Relaxed surfaces of SnHf2B3Na (P-6m2)

Miller indices refer to the conventional cell with roughly a = 3.2 Å, c = 47.2 Å. A slab's termination, or an adsorbate's site, needn't be the most stable one. Unless it was free, the lattice is the bulk crystal's, which may come from another functional.

A (0001) slab (12 B, 8 Hf, 4 Na and 4 Sn atoms), relaxed in r2SCAN with the first 24 atoms held:
28
Lattice="3.1947 0 0 -1.5973 2.7667 0 0 0 59.1" pbc="T T F"
Na 0 1.844 12.834
Na 1.597 0.922 16.013
Sn 0 1.844 18.667
Hf 0 0 21.15
B 1.597 0.922 22.798
B 0 1.844 22.814
Hf 0 0 24.526
B 1.597 0.922 26.261
B 0 1.844 26.265
Hf 0 0 27.998
B 1.597 0.922 29.724
B 0 1.844 29.721
Hf 0 0 31.384
Sn 0 1.844 33.807
Hf 0 0 36.23
B 1.597 0.922 37.889
B 0 1.844 37.892
Hf 0 0 39.616
B 0 1.844 41.348
B 1.597 0.922 41.352
Hf 0 0 43.087
B 1.597 0.922 44.816
B 0 1.844 44.8
Hf 0 0 46.464
Na 0 1.844 7.447
Sn 1.597 0.922 10.155
Sn 0 1.844 48.945
Na 1.597 0.922 51.625

A (10-18) slab (60 B, 40 Hf, 20 Na and 20 Sn atoms), relaxed in r2SCAN with the first 66 atoms held:
140
Lattice="3.1947 0 0 0 52.2038 0 0 0 29.3837" pbc="T T F"
Hf 0 33.703 11.802
Sn 0 12.148 11.894
Na 1.597 18.603 11.861
B 0 3.706 12.015
Hf 1.597 1.742 12.114
B 0 43.032 12.096
Hf 1.597 41.078 12.199
B 0 51.994 12.218
B 0 39.118 12.3
Hf 0 9.117 12.511
B 1.597 7.219 12.641
Sn 1.597 47.121 12.992
B 1.597 38.723 13.134
B 1.597 51.6 13.052
Hf 0 36.761 13.233
Hf 0 49.706 13.184
B 1.597 34.819 13.342
B 0 6.842 13.483
Hf 1.597 4.886 13.585
Hf 1.597 44.144 13.635
B 0 2.92 13.684
Sn 0 20.628 13.827
Na 1.597 27.096 13.8
B 0 42.248 13.765
Na 1.597 14.16 13.854
Na 1.597 23.434 14.122
Sn 0 29.89 14.09
B 0 34.413 14.171
Hf 1.597 32.53 14.307
Sn 1.597 10.975 14.399
Na 0 17.43 14.367
B 1.597 2.533 14.52
Hf 0 0.569 14.619
B 1.597 41.859 14.602
Hf 0 39.905 14.705
B 1.597 50.821 14.724
B 1.597 37.944 14.806
Hf 1.597 7.944 15.017
B 0 6.046 15.147
Sn 0 45.948 15.497
B 0 37.55 15.639
B 0 50.427 15.558
Hf 1.597 35.588 15.739
Hf 1.597 48.533 15.689
B 0 33.645 15.848
B 1.597 5.669 15.989
Hf 0 3.713 16.091
Hf 0 42.971 16.141
B 1.597 1.747 16.189
Sn 1.597 19.455 16.333
Na 0 25.923 16.306
B 1.597 41.075 16.271
Na 0 12.987 16.36
Na 0 22.261 16.628
Sn 1.597 28.717 16.596
B 1.597 33.24 16.676
Hf 0 31.357 16.813
Sn 0 9.802 16.905
Na 1.597 16.257 16.872
B 0 1.36 17.026
B 0 40.686 17.107
Hf 1.597 51.6 17.125
Hf 1.597 38.732 17.211
B 0 49.648 17.23
B 0 36.771 17.311
Hf 0 6.771 17.523
Hf 0 10.941 7.226
B 1.597 9.389 7.757
B 0 9.007 8.496
Sn 1.597 13.128 8.51
Hf 1.597 7.071 8.642
Hf 1.597 46.247 8.609
B 0 5.273 8.827
B 0 44.602 8.912
B 1.597 4.81 9.485
B 1.597 44.142 9.607
Hf 0 2.871 9.664
Hf 0 42.175 9.743
B 1.597 1.04 9.827
B 1.597 40.353 9.904
Hf 1.597 10.263 9.98
Sn 0 48.396 10.036
B 0 8.327 10.145
B 0 0.551 10.472
Na 0 15.094 10.464
B 0 39.871 10.567
Hf 1.597 50.918 10.707
Hf 1.597 37.911 10.777
Na 0 28.557 10.902
B 0 36.078 10.942
B 1.597 7.967 10.971
Hf 0 6.025 11.146
Na 0 24.727 11.112
B 1.597 4.067 11.186
Hf 0 45.341 11.172
Sn 1.597 31.215 11.274
B 1.597 43.403 11.259
Sn 1.597 21.784 11.371
B 1.597 35.577 11.586
B 1.597 4.861 17.705
B 1.597 36.393 18.137
Sn 1.597 44.726 18.132
Hf 0 47.364 18.142
B 1.597 49.257 18.064
Hf 0 34.436 18.183
B 0 4.381 18.375
B 1.597 32.499 18.358
Hf 1.597 2.557 18.548
Hf 1.597 41.731 18.731
B 0 0.589 18.756
B 0 39.877 18.837
Na 1.597 11.502 19.198
B 0 32.105 19.178
Hf 1.597 30.198 19.303
B 1.597 0.103 19.421
Na 1.597 24.703 19.398
Sn 0 27.499 19.428
Sn 0 17.891 19.505
Na 1.597 20.802 19.5
B 1.597 39.387 19.5
Sn 1.597 8.3 19.586
Hf 0 50.477 19.59
Na 0 14.738 19.731
Hf 0 37.575 19.667
B 1.597 35.628 19.844
B 1.597 48.517 19.771
B 0 47.99 20.424
B 0 35.15 20.498
Hf 1.597 33.347 20.694
Sn 0 43.619 20.691
Hf 1.597 46.305 20.704
B 0 31.411 20.862
B 1.597 30.933 21.542
Na 0 9.853 21.891
Sn 1.597 16.641 21.979
Hf 0 29.305 21.974
Sn 1.597 26.72 22.327
Na 0 19.427 22.532
Na 1.597 13.385 22.584
Na 0 23.874 22.571

A (0001) slab (24 B, 16 Hf, 8 Na and 8 Sn atoms), relaxed in r2SCAN with the first 50 atoms held:
56
Lattice="3.1947 0 0 0 5.5333 0 0 0 62.2795" pbc="T T F"
Hf 0 0 12.636
Hf 1.597 2.767 12.636
B 1.597 0.922 14.284
B 0 1.844 14.3
B 0 3.689 14.284
B 1.597 4.611 14.3
Hf 0 0 16.013
Hf 1.597 2.767 16.013
B 1.597 0.922 17.748
B 0 3.689 17.748
B 0 1.844 17.752
B 1.597 4.611 17.752
Hf 0 0 19.484
Hf 1.597 2.767 19.484
B 1.597 0.922 21.211
B 0 1.844 21.208
B 0 3.689 21.211
B 1.597 4.611 21.208
Hf 0 0 22.87
Hf 1.597 2.767 22.87
Sn 0 1.844 25.293
Sn 1.597 4.611 25.293
Hf 0 0 27.716
Hf 1.597 2.767 27.716
B 1.597 0.922 29.376
B 0 1.844 29.379
B 0 3.689 29.376
B 1.597 4.611 29.379
Hf 0 0 31.102
Hf 1.597 2.767 31.102
B 1.597 0.922 32.839
B 0 1.844 32.835
B 0 3.689 32.839
B 1.597 4.611 32.835
Hf 0 0 34.574
Hf 1.597 2.767 34.574
B 1.597 0.922 36.302
B 0 1.844 36.287
B 0 3.689 36.302
B 1.597 4.611 36.287
Hf 0 0 37.95
Hf 1.597 2.767 37.95
Sn 0 1.844 40.433
Sn 1.597 4.611 40.433
Na 1.597 0.922 43.087
Na 0 3.689 43.087
Na 0 1.844 46.266
Na 1.597 4.611 46.266
Sn 1.597 0.922 48.933
Sn 0 3.689 48.933
Na 1.597 0.978 7.621
Sn 0 1.879 10.138
Sn 1.597 4.589 10.097
Na 1.597 4.606 51.501
Na 0 1.842 51.828
Na 0 4.607 54.582

A (10-18) slab (60 B, 40 Hf, 20 Na and 20 Sn atoms), relaxed in r2SCAN with the first 65 atoms held:
140
Lattice="3.1947 0 0 0 52.2038 0 0 0 29.2865" pbc="T T F"
Sn 0 12.148 11.764
B 0 3.706 11.885
Hf 1.597 1.742 11.984
B 0 43.032 11.966
Hf 1.597 41.078 12.069
B 0 51.994 12.088
B 0 39.118 12.17
Hf 0 9.117 12.382
B 1.597 7.219 12.511
Sn 1.597 47.121 12.862
B 1.597 51.6 12.922
B 1.597 38.723 13.004
Hf 0 36.761 13.103
Hf 0 49.706 13.054
B 1.597 34.819 13.212
B 0 6.842 13.353
Hf 1.597 4.886 13.456
Hf 1.597 44.144 13.505
B 0 2.92 13.554
B 0 42.248 13.635
Na 1.597 14.16 13.724
Sn 0 20.628 13.697
Na 1.597 27.096 13.67
Na 1.597 23.434 13.993
Sn 0 29.89 13.96
B 0 34.413 14.041
Na 0 17.43 14.237
Hf 1.597 32.53 14.177
Sn 1.597 10.975 14.269
B 1.597 2.533 14.391
Hf 0 0.569 14.49
B 1.597 41.859 14.472
Hf 0 39.905 14.575
B 1.597 50.821 14.594
B 1.597 37.944 14.676
Hf 1.597 7.944 14.887
B 0 6.046 15.017
Sn 0 45.948 15.368
B 0 50.427 15.428
B 0 37.55 15.509
Hf 1.597 35.588 15.609
Hf 1.597 48.533 15.56
B 0 33.645 15.718
B 1.597 5.669 15.859
Hf 0 3.713 15.961
Hf 0 42.971 16.011
B 1.597 1.747 16.059
B 1.597 41.075 16.141
Na 0 12.987 16.23
Sn 1.597 19.455 16.203
Na 0 25.923 16.176
Na 0 22.261 16.498
Sn 1.597 28.717 16.466
B 1.597 33.24 16.547
Na 1.597 16.257 16.743
Hf 0 31.357 16.683
Sn 0 9.802 16.775
B 0 1.36 16.896
B 0 40.686 16.977
Hf 1.597 51.6 16.995
Hf 1.597 38.732 17.081
B 0 49.648 17.1
B 0 36.771 17.181
Hf 0 6.771 17.393
B 1.597 4.873 17.523
B 1.597 9.306 7.864
B 0 9.109 8.31
Hf 1.597 7.053 8.503
Hf 1.597 46.253 8.484
B 0 5.254 8.704
B 0 44.608 8.783
B 1.597 4.806 9.361
Hf 0 2.869 9.526
B 1.597 44.147 9.478
Hf 0 42.181 9.613
B 1.597 1.037 9.696
B 1.597 40.362 9.773
Hf 1.597 10.243 9.936
Sn 0 48.401 9.91
B 0 8.339 10.022
B 0 0.553 10.343
B 0 39.88 10.436
Hf 1.597 37.931 10.646
Hf 1.597 50.92 10.576
Na 0 15.194 10.723
Na 0 28.615 10.782
B 0 36.105 10.81
B 1.597 7.961 10.852
Hf 0 6.029 11.008
Na 0 24.77 10.99
Hf 0 45.342 11.043
B 1.597 4.063 11.055
Sn 1.597 31.278 11.147
B 1.597 43.405 11.13
Sn 1.597 21.843 11.25
Na 1.597 18.719 11.277
B 1.597 35.607 11.449
Hf 0 33.777 11.688
B 1.597 49.26 17.934
B 1.597 36.392 18.007
Sn 1.597 44.727 18.002
Hf 0 47.366 18.013
Hf 0 34.436 18.053
B 1.597 32.499 18.229
B 0 4.469 18.324
Hf 1.597 2.507 18.392
B 0 0.589 18.619
Hf 1.597 41.731 18.601
B 0 39.877 18.708
B 0 32.105 19.049
Na 1.597 11.467 19.143
Hf 1.597 30.198 19.173
B 1.597 0.121 19.289
Sn 0 17.909 19.342
Na 1.597 24.705 19.269
Sn 0 27.499 19.3
Na 1.597 20.817 19.367
B 1.597 39.387 19.37
Hf 0 37.575 19.538
Hf 0 50.478 19.458
Sn 1.597 8.41 19.608
Na 0 14.758 19.621
B 1.597 48.523 19.643
B 1.597 35.628 19.713
Hf 1.597 5.459 19.852
B 0 47.991 20.295
B 0 35.15 20.367
Hf 1.597 33.348 20.565
Sn 0 43.621 20.561
Hf 1.597 46.308 20.576
B 0 31.412 20.733
B 1.597 30.934 21.412
Sn 1.597 16.692 21.844
Hf 0 29.307 21.846
Sn 0 6.832 22.049
Na 0 9.93 22.185
Sn 1.597 26.721 22.197
Na 0 19.465 22.395
Na 0 23.873 22.435
Na 1.597 13.485 22.527

A (10-17) slab (60 B, 40 Hf, 20 Na and 20 Sn atoms), relaxed in r2SCAN with the first 67 atoms held:
140
Lattice="3.1947 0 0 1.5973 51.0923 0 0 0 29.9681" pbc="T T F"
Na 3.195 13.815 11.878
B 1.597 50.381 11.907
Sn 1.597 7.368 12.227
B 3.195 33.972 12.162
Hf 1.597 32.017 12.358
Hf 3.195 39.412 12.397
B 3.195 30.083 12.562
B 1.597 37.524 12.62
B 3.195 50.034 12.762
Hf 1.597 4.371 12.993
Hf 1.597 48.078 12.957
B 3.195 2.482 13.216
B 3.195 46.134 13.158
Na 3.195 22.392 13.398
B 1.597 29.719 13.41
B 3.195 37.177 13.475
Sn 1.597 25.197 13.551
Hf 3.195 27.844 13.638
Sn 1.597 15.933 13.742
Hf 1.597 35.23 13.674
Na 3.195 18.75 13.9
B 3.195 33.277 13.871
B 1.597 45.782 14.01
B 1.597 2.147 14.075
Na 3.195 9.474 14.086
Sn 1.597 41.304 14.169
Hf 3.195 43.896 14.234
Hf 3.195 0.198 14.273
Na 1.597 12.766 14.438
B 3.195 49.332 14.468
B 1.597 32.924 14.723
Sn 3.195 6.319 14.787
Hf 3.195 30.969 14.918
Hf 1.597 38.363 14.957
B 1.597 29.034 15.122
B 3.195 36.475 15.181
B 1.597 48.986 15.322
Hf 3.195 47.029 15.518
Hf 3.195 3.323 15.553
B 1.597 45.085 15.718
B 1.597 1.434 15.776
Na 1.597 21.343 15.959
B 3.195 28.67 15.97
B 1.597 36.128 16.035
Sn 3.195 24.148 16.111
Hf 1.597 26.795 16.199
Hf 3.195 34.181 16.234
Sn 3.195 14.884 16.303
B 1.597 32.228 16.431
Na 1.597 17.702 16.46
B 3.195 1.098 16.635
Na 1.597 8.425 16.647
B 3.195 44.733 16.57
Sn 3.195 40.256 16.729
Hf 1.597 42.847 16.794
Hf 3.195 50.242 16.833
Na 3.195 11.717 16.998
B 1.597 48.283 17.028
Sn 1.597 5.271 17.348
B 3.195 31.875 17.283
Hf 1.597 29.92 17.479
Hf 3.195 37.314 17.518
B 3.195 27.985 17.683
B 1.597 35.426 17.741
B 3.195 47.937 17.883
Hf 1.597 2.274 18.113
Hf 1.597 45.981 18.078
B 1.597 39.338 7.845
B 3.195 39.174 8.312
B 3.195 4.351 8.471
Hf 1.597 37.142 8.618
B 1.597 4.175 8.926
B 3.195 35.366 8.915
Hf 3.195 2.132 9.216
B 1.597 0.346 9.504
B 1.597 34.952 9.595
Hf 3.195 33.033 9.848
Hf 1.597 40.388 9.86
B 1.597 31.227 10.106
B 3.195 38.508 10.07
B 1.597 51.025 10.182
Na 1.597 23.756 10.439
Hf 3.195 49.099 10.447
Hf 3.195 5.383 10.496
B 1.597 3.486 10.673
Sn 3.195 26.434 10.68
B 1.597 47.283 10.702
Na 1.597 19.903 10.831
B 3.195 30.768 10.773
B 1.597 38.176 10.922
Na 1.597 10.36 11.079
Hf 1.597 28.955 11.098
Sn 3.195 16.972 11.232
Hf 3.195 36.252 11.178
Sn 3.195 42.514 11.24
B 1.597 34.295 11.321
B 3.195 46.824 11.364
B 3.195 3.147 11.521
Hf 1.597 45.011 11.697
Hf 1.597 1.228 11.771
B 3.195 0.364 18.312
B 3.195 44.058 18.295
B 1.597 27.642 18.534
B 3.195 35.079 18.586
Hf 3.195 25.747 18.749
Hf 1.597 33.115 18.732
Sn 1.597 23.058 18.994
B 3.195 31.213 19.035
B 1.597 0.016 19.147
Na 3.195 20.267 19.106
B 1.597 43.69 19.137
Hf 3.195 41.803 19.301
Hf 1.597 49.154 19.319
Na 3.195 16.397 19.398
Sn 1.597 39.175 19.404
Sn 1.597 13.493 19.518
Na 3.195 7.049 19.633
B 3.195 47.248 19.646
B 1.597 30.784 19.729
Na 1.597 10.357 19.945
Hf 3.195 28.958 19.997
Hf 1.597 36.296 20.036
Sn 3.195 4.017 20.243
B 1.597 27.035 20.257
B 1.597 46.815 20.336
Hf 3.195 1.077 20.621
Hf 3.195 44.978 20.601
B 1.597 43.013 20.886
B 3.195 26.583 20.954
Hf 1.597 24.976 21.457
B 3.195 42.502 21.558
Sn 3.195 22.41 21.933
Hf 1.597 40.824 21.908
Sn 3.195 38.108 22.029
Sn 3.195 12.398 22.072
Na 1.597 19.575 22.309
Na 1.597 15.196 22.489
Sn 1.597 2.555 22.749
Na 1.597 5.658 22.745
Na 3.195 9.226 22.909

A (10-16) slab (48 B, 32 Hf, 16 Na and 16 Sn atoms), relaxed in r2SCAN with the first 56 atoms held:
112
Lattice="3.1947 0 0 0 50.109 0 0 0 28.7478" pbc="T T F"
Hf 1.597 33.584 11.847
B 1.597 39.022 11.802
Na 1.597 28.127 11.886
Sn 0 30.936 11.895
B 0 4.675 12.449
Hf 0 10.109 12.402
Sn 0 21.694 12.56
Na 1.597 24.516 12.573
Hf 0 44.157 12.627
Hf 1.597 2.731 12.744
B 1.597 8.234 12.721
B 0 38.713 12.67
B 1.597 42.282 12.946
B 0 0.8 13.043
Hf 1.597 36.77 12.966
Na 1.597 15.261 13.233
B 0 34.848 13.269
Na 0 18.566 13.416
B 0 7.943 13.596
B 0 41.98 13.818
B 1.597 0.492 13.912
Hf 1.597 6.007 13.894
Sn 1.597 12.146 14.095
B 1.597 34.528 14.134
Hf 1.597 40.045 14.116
B 0 4.061 14.188
Hf 0 48.729 14.233
Sn 1.597 46.137 14.3
B 0 38.105 14.412
Na 0 27.21 14.496
Sn 1.597 30.019 14.505
Hf 0 32.667 14.458
Hf 1.597 9.193 15.012
B 1.597 3.759 15.059
Sn 1.597 20.777 15.17
Na 0 23.599 15.183
Hf 1.597 43.24 15.238
B 0 7.317 15.331
B 1.597 37.796 15.281
Hf 0 1.815 15.354
Hf 0 35.853 15.576
B 0 41.366 15.557
B 1.597 49.992 15.653
Na 0 14.344 15.844
B 1.597 33.932 15.879
Na 1.597 17.65 16.027
B 1.597 7.027 16.207
B 1.597 41.063 16.428
Hf 0 5.09 16.504
B 0 49.684 16.523
Sn 0 11.23 16.705
B 0 33.612 16.744
Hf 0 39.129 16.726
B 1.597 3.144 16.798
Hf 1.597 47.813 16.843
Sn 0 45.221 16.91
B 1.597 9.806 7.846
B 1.597 43.87 8.091
B 0 9.662 8.321
B 0 43.72 8.565
Hf 1.597 7.654 8.739
Hf 1.597 41.708 8.966
B 0 5.889 9.131
B 0 39.942 9.348
B 1.597 5.515 9.824
Hf 1.597 10.959 9.804
B 1.597 39.563 10.039
B 0 9.091 10.121
Hf 1.597 45.012 10.056
Hf 0 3.612 10.192
B 0 43.138 10.345
Hf 0 37.653 10.415
B 1.597 1.812 10.539
B 1.597 35.837 10.756
B 1.597 8.806 10.987
B 0 1.392 11.225
Sn 0 13.133 11.211
B 1.597 42.85 11.214
Hf 0 6.899 11.349
Sn 0 47.197 11.33
B 0 35.408 11.428
B 1.597 4.947 11.588
Hf 0 40.941 11.571
Hf 1.597 49.706 11.648
Hf 1.597 31.749 17.052
B 1.597 37.23 17.081
B 0 2.765 17.55
Sn 0 29.083 17.511
Hf 0 8.263 17.573
Na 1.597 26.272 17.633
B 0 36.824 17.788
Hf 0 42.376 17.795
Hf 1.597 0.945 17.91
Hf 1.597 35.015 18.134
Na 1.597 22.263 18.184
B 0 49.118 18.334
B 0 33.102 18.496
Sn 0 19.349 18.619
Na 1.597 12.88 18.936
Na 0 16.241 19.025
B 1.597 48.655 19.038
B 1.597 32.691 19.218
Hf 0 46.975 19.443
Sn 1.597 44.292 19.624
Sn 1.597 9.631 19.706
Hf 0 31.129 19.819
Sn 1.597 28.56 20.366
Na 0 25.71 20.836
Sn 1.597 18.325 21.178
Na 0 21.195 21.373
Na 0 11.431 21.786
Na 1.597 15.109 21.985

A (10-16) slab (48 B, 32 Hf, 16 Na and 16 Sn atoms), relaxed in r2SCAN with the first 43 atoms held:
112
Lattice="3.1947 0 0 0 50.109 0 0 0 25.6472" pbc="T T F"
Hf 0 10.109 11.028
B 0 4.675 11.075
Sn 0 21.694 11.186
Na 1.597 24.516 11.199
B 1.597 8.234 11.347
B 0 38.713 11.297
Hf 0 44.157 11.253
Hf 1.597 2.731 11.37
Hf 1.597 36.77 11.592
B 1.597 42.282 11.573
B 0 0.8 11.669
Na 1.597 15.261 11.86
B 0 34.848 11.895
Na 0 18.566 12.043
B 0 7.943 12.223
B 0 41.98 12.444
B 1.597 0.492 12.539
Hf 1.597 6.007 12.52
Sn 1.597 12.146 12.721
Hf 1.597 40.045 12.742
B 0 4.061 12.814
B 1.597 34.528 12.76
Sn 1.597 46.137 12.926
Hf 0 48.729 12.859
B 0 38.105 13.038
Na 0 27.21 13.123
Sn 1.597 30.019 13.132
Hf 0 32.667 13.084
Hf 1.597 9.193 13.639
B 1.597 3.759 13.686
Sn 1.597 20.777 13.796
Na 0 23.599 13.81
B 1.597 37.796 13.907
Hf 1.597 43.24 13.864
Hf 0 1.815 13.981
B 0 7.317 13.958
Hf 0 35.853 14.203
B 0 41.366 14.183
B 1.597 49.992 14.28
Na 0 14.344 14.47
B 1.597 33.932 14.505
Na 1.597 17.65 14.653
B 1.597 7.027 14.833
Sn 1.597 13.407 7.007
Na 0 29.426 7.148
Sn 1.597 32.132 7.5
Hf 1.597 41.769 7.671
B 0 5.684 7.939
Na 0 25.603 7.915
Hf 0 34.602 7.96
B 0 39.998 7.968
Hf 1.597 10.733 8.271
B 1.597 5.509 8.404
Na 0 15.997 8.383
Sn 1.597 22.775 8.5
B 1.597 39.61 8.669
Hf 1.597 44.911 8.657
Hf 0 3.504 8.819
B 0 9.154 8.862
Na 1.597 19.663 8.981
B 0 43.121 9.011
Hf 0 37.728 9.058
B 1.597 1.736 9.187
B 1.597 35.82 9.333
B 1.597 8.829 9.626
Sn 0 13.003 9.752
B 0 1.348 9.884
Hf 0 6.911 9.921
B 1.597 42.837 9.861
Sn 0 47.122 9.88
B 1.597 4.936 10.197
Na 1.597 28.276 10.159
Sn 0 31.051 10.212
B 0 35.493 10.175
Hf 0 40.946 10.206
Hf 1.597 49.666 10.288
Hf 1.597 33.634 10.438
B 1.597 39.019 10.457
Hf 0 5.082 15.066
B 1.597 41.091 15.063
B 0 49.684 15.135
Hf 0 39.1 15.336
B 1.597 3.175 15.409
B 0 33.634 15.372
Hf 1.597 47.837 15.434
Sn 0 11.108 15.541
Sn 0 45.244 15.624
Hf 1.597 31.731 15.711
B 1.597 37.195 15.657
Sn 0 29.132 15.854
Hf 0 8.203 16.19
B 0 2.866 16.259
Na 1.597 26.324 16.256
B 0 36.839 16.39
Hf 1.597 0.911 16.512
Hf 0 42.425 16.541
Sn 0 19.699 16.57
B 1.597 6.428 16.653
Na 1.597 22.457 16.83
Hf 1.597 35.073 16.759
B 1.597 40.472 16.844
B 0 49.148 16.92
B 0 33.071 17.181
B 0 6.004 17.316
B 0 40.29 17.318
Na 1.597 13.095 17.47
Hf 1.597 4.243 17.585
B 1.597 48.725 17.631
Na 0 16.633 17.659
B 1.597 32.929 17.663
Hf 0 47.056 18.081
Sn 1.597 44.42 18.332

A (10-15) slab (48 B, 32 Hf, 16 Na and 16 Sn atoms), relaxed in r2SCAN with the first 69 atoms held:
112
Lattice="3.1947 0 0 1.5973 49.2617 0 0 0 30.0578" pbc="T T F"
B 3.195 1.847 11.755
B 1.597 5.425 11.841
B 3.195 35.344 11.947
B 3.195 42.495 12.118
Hf 3.195 49.256 12.174
Hf 3.195 10.594 12.393
Sn 1.597 46.672 12.379
Hf 1.597 40.579 12.518
B 3.195 5.17 12.728
B 1.597 8.738 12.811
B 1.597 35.07 12.828
B 3.195 38.657 12.917
Na 1.597 15.782 12.95
Na 3.195 19.093 12.958
Hf 1.597 3.245 13.125
Hf 3.195 33.229 13.25
Sn 1.597 30.588 13.438
B 3.195 1.332 13.526
Hf 1.597 43.829 13.469
Na 3.195 27.782 13.578
B 3.195 8.494 13.7
B 1.597 38.394 13.801
B 3.195 41.974 13.887
Sn 1.597 12.718 13.975
Hf 1.597 6.576 14.1
Hf 3.195 36.47 14.198
B 1.597 1.07 14.411
B 3.195 4.648 14.497
Na 3.195 24.212 14.456
Sn 1.597 21.394 14.592
B 1.597 34.567 14.603
B 1.597 41.718 14.773
Hf 1.597 48.48 14.83
Hf 1.597 9.817 15.048
Sn 3.195 45.895 15.034
Hf 3.195 39.802 15.173
B 1.597 4.393 15.383
B 3.195 7.961 15.466
B 3.195 34.293 15.483
Na 3.195 15.006 15.605
Na 1.597 18.316 15.613
B 1.597 37.88 15.572
Hf 3.195 2.468 15.78
Hf 1.597 32.452 15.906
Sn 3.195 29.811 16.094
Hf 3.195 43.052 16.124
B 1.597 0.555 16.182
Na 1.597 27.005 16.234
B 1.597 7.717 16.356
B 3.195 37.617 16.456
B 1.597 41.197 16.542
Sn 3.195 11.941 16.63
Hf 3.195 5.799 16.755
Hf 1.597 35.693 16.854
B 3.195 0.293 17.066
Na 1.597 23.435 17.111
B 1.597 3.872 17.152
Sn 3.195 20.617 17.247
B 3.195 33.79 17.258
B 3.195 40.941 17.428
Hf 3.195 47.703 17.485
Hf 3.195 9.04 17.703
Sn 1.597 45.118 17.69
Hf 1.597 39.025 17.829
B 3.195 3.616 18.038
B 1.597 33.516 18.139
B 3.195 37.103 18.227
Na 1.597 14.229 18.261
Na 3.195 17.539 18.268
B 1.597 10.053 7.86
B 3.195 9.933 8.342
Hf 1.597 7.948 8.862
B 3.195 43.362 8.964
B 3.195 6.204 9.343
B 1.597 43.236 9.435
Hf 1.597 11.306 9.756
Hf 3.195 41.218 9.919
B 1.597 5.867 10.054
B 3.195 9.458 10.168
B 1.597 39.455 10.381
Hf 3.195 3.975 10.537
Hf 3.195 44.595 10.881
B 1.597 2.193 10.994
B 1.597 9.217 11.047
Sn 3.195 13.551 11.058
B 3.195 39.108 11.104
B 1.597 42.726 11.232
Hf 3.195 7.335 11.507
Hf 1.597 37.199 11.592
Hf 1.597 1.75 18.392
Hf 3.195 31.673 18.543
Hf 1.597 42.323 18.726
B 1.597 49.09 18.904
B 1.597 36.774 18.994
Sn 1.597 29.038 19.142
Na 3.195 26.243 19.424
Hf 3.195 34.991 19.449
Sn 1.597 10.741 19.557
B 3.195 48.661 19.633
B 1.597 33.101 19.915
Na 3.195 22.36 20.135
Hf 1.597 47.005 20.124
Sn 3.195 44.332 20.451
Sn 1.597 19.491 20.672
B 3.195 32.726 20.658
Na 3.195 12.837 21.277
Hf 1.597 31.201 21.34
Na 1.597 16.365 21.687
Sn 3.195 28.668 22.029
Na 1.597 25.857 22.66
Sn 3.195 18.793 23.34
Na 1.597 21.665 23.37

A (10-13) slab (48 B, 32 Hf, 16 Na and 16 Sn atoms), relaxed in r2SCAN with the first 58 atoms held:
112
Lattice="3.1947 0 0 1.5973 48.0025 0 0 0 28.995" pbc="T T F"
Hf 3.195 8.184 11.746
B 1.597 2.908 11.756
B 1.597 35.58 11.873
Hf 3.195 40.846 11.861
Na 3.195 20.019 11.951
Hf 3.195 11.51 12.329
Na 1.597 16.728 12.309
B 1.597 6.312 12.353
Hf 3.195 44.181 12.447
B 1.597 38.98 12.47
B 3.195 2.746 12.663
B 3.195 35.405 12.779
B 1.597 9.711 12.95
Na 3.195 25.273 12.873
B 1.597 42.384 13.068
Hf 1.597 0.951 13.285
B 3.195 6.156 13.262
Sn 1.597 22.486 13.32
Hf 1.597 33.623 13.402
B 3.195 38.817 13.378
Sn 1.597 13.796 13.667
Sn 1.597 46.408 13.774
Hf 1.597 4.286 13.87
B 3.195 9.567 13.861
Sn 3.195 31.018 13.881
Hf 1.597 36.948 13.986
B 3.195 42.227 13.977
Na 1.597 28.245 14.331
B 3.195 2.43 14.481
Hf 1.597 7.706 14.471
B 3.195 35.102 14.598
Hf 1.597 40.367 14.586
Na 1.597 19.541 14.676
Na 3.195 16.25 15.034
B 3.195 5.833 15.078
Hf 1.597 11.031 15.054
B 3.195 38.502 15.195
Hf 1.597 43.703 15.172
B 1.597 2.267 15.388
B 1.597 34.927 15.504
Na 1.597 24.794 15.598
B 3.195 9.233 15.675
B 3.195 41.905 15.793
Hf 3.195 0.473 16.01
B 1.597 5.678 15.987
Sn 3.195 22.008 16.045
Hf 3.195 33.144 16.127
B 1.597 38.338 16.103
Sn 3.195 13.317 16.392
Sn 3.195 45.93 16.499
Hf 3.195 3.808 16.595
B 1.597 9.089 16.586
Sn 1.597 30.539 16.606
Hf 3.195 36.47 16.711
B 1.597 41.749 16.702
Na 3.195 27.766 17.056
B 1.597 1.951 17.206
Hf 3.195 7.227 17.196
B 1.597 10.52 7.875
B 1.597 43.185 7.997
B 3.195 10.456 8.383
B 3.195 43.123 8.508
Hf 1.597 5.157 8.583
Hf 1.597 37.839 8.697
Hf 1.597 8.584 9.106
B 3.195 3.502 9.162
Hf 1.597 41.251 9.22
B 3.195 36.179 9.273
Hf 1.597 11.96 9.634
B 3.195 6.736 9.669
B 3.195 39.404 9.792
Hf 1.597 44.624 9.752
B 1.597 3.21 9.907
B 1.597 35.884 10.012
B 3.195 10.179 10.236
B 3.195 42.846 10.353
Hf 3.195 1.497 10.579
B 1.597 6.584 10.562
Sn 3.195 14.332 10.662
Hf 3.195 34.169 10.7
B 1.597 39.251 10.679
Sn 3.195 46.975 10.678
Sn 1.597 31.609 10.818
B 1.597 10.02 11.134
Hf 3.195 4.771 11.22
Na 3.194 28.949 11.21
Hf 3.195 37.444 11.338
B 1.597 42.685 11.253
Hf 3.195 39.929 17.22
B 1.597 34.623 17.323
Hf 3.195 10.543 17.724
Hf 3.195 43.286 17.828
B 1.597 5.372 17.863
Na 3.195 19.245 17.93
B 3.195 1.676 18.027
B 1.597 38.069 17.965
B 3.195 34.361 18.132
Na 1.597 15.479 18.287
B 3.195 5.256 18.377
B 3.195 37.973 18.467
Hf 1.597 0.075 18.695
Na 3.195 23.905 18.781
Hf 1.597 32.816 18.851
Sn 1.597 45.462 19.333
Sn 1.597 12.27 19.573
Sn 3.195 30.317 19.603
Sn 1.598 21.244 19.972
Na 1.597 27.583 20.466
Na 3.195 14.388 21.31
Na 1.597 18.183 21.33
Na 1.597 23.732 22.153
Sn 3.195 20.855 22.617
